Relaxed surfaces of ScBC (Cmcm)

Miller indices refer to the conventional cell with roughly a = 3.3 Å, b = 11.7 Å, c = 3.2 Å. A slab's termination, or an adsorbate's site, needn't be the most stable one. Unless it was free, the lattice is the bulk crystal's, which may come from another functional.

A (111) slab (10 B, 10 C and 10 Sc atoms), relaxed in r2SCAN:
30
Lattice="4.6528 0 0 -1.2115 6.097 0 0 0 24.9867" pbc="T T F"
C 4.232 1.306 7.634
B 2.85 6.013 7.693
Sc 1.892 1.224 7.794
C 1.891 3.331 8.083
Sc -0.431 3.523 8.158
B 1.87 4.792 8.305
B 0.711 5.529 9.722
C 1.962 0.884 10.013
Sc 4.293 0.801 10.052
C -0.378 2.947 10.387
Sc 1.957 3.066 10.414
B -0.37 4.402 10.669
B 3.19 5.12 12.015
Sc 2.062 0.34 12.281
C 4.389 0.46 12.314
C 2.055 2.535 12.672
Sc -0.271 2.655 12.706
B 2.042 3.973 12.972
B 0.949 4.69 14.317
C 2.169 0.049 14.6
Sc 3.276 6.026 14.573
Sc 2.151 2.194 14.935
C -0.171 2.112 14.974
B -0.131 3.564 15.264
B 3.362 4.3 16.682
Sc 1.01 5.57 16.829
C 3.342 5.761 16.904
Sc -0.101 1.771 17.192
B 2.383 3.079 17.294
C 2.212 1.689 17.353

A (101) slab (18 B, 18 C and 18 Sc atoms), relaxed in r2SCAN:
54
Lattice="4.6528 0 0 0 11.9704 0 0 0 24.1975" pbc="T T F"
C 0.584 1.914 7.37
C 2.911 4.071 7.37
Sc 2.906 1.839 7.537
Sc 0.579 4.146 7.537
B 0.745 0.551 7.69
B 3.072 5.434 7.69
B 4.086 6.519 8.491
B 1.76 11.437 8.491
Sc 1.767 7.806 8.633
C 4.091 7.985 8.557
C 1.765 9.97 8.557
Sc 4.094 10.149 8.633
B 2.924 0.456 9.777
Sc 0.529 1.854 9.844
C 2.862 1.941 9.764
C 0.535 4.044 9.764
Sc 2.856 4.131 9.844
B 0.598 5.529 9.777
B 1.664 6.464 10.913
Sc 4.007 7.815 10.935
C 1.684 7.942 10.93
C 4.01 10.014 10.93
Sc 1.681 10.14 10.935
B 3.991 11.492 10.913
B 0.461 0.47 12.099
Sc 2.787 1.803 12.099
C 0.461 1.946 12.099
C 2.787 4.039 12.099
Sc 0.461 4.182 12.099
B 2.787 5.515 12.099
B 3.91 6.464 13.284
Sc 1.567 7.815 13.262
C 3.89 7.942 13.267
C 1.564 10.014 13.267
Sc 3.894 10.14 13.262
B 1.584 11.492 13.284
B 2.65 0.456 14.421
Sc 0.392 1.854 14.354
C 2.713 1.941 14.434
C 0.386 4.044 14.434
Sc 2.719 4.131 14.354
B 0.324 5.529 14.421
Sc 3.807 7.806 15.565
C 1.483 7.985 15.64
C 3.81 9.97 15.64
Sc 1.481 10.149 15.565
B 1.488 6.519 15.707
B 3.815 11.437 15.707
B 0.177 0.551 16.507
B 2.503 5.434 16.507
Sc 2.669 1.839 16.66
Sc 0.343 4.146 16.66
C 0.337 1.914 16.828
C 2.664 4.071 16.828
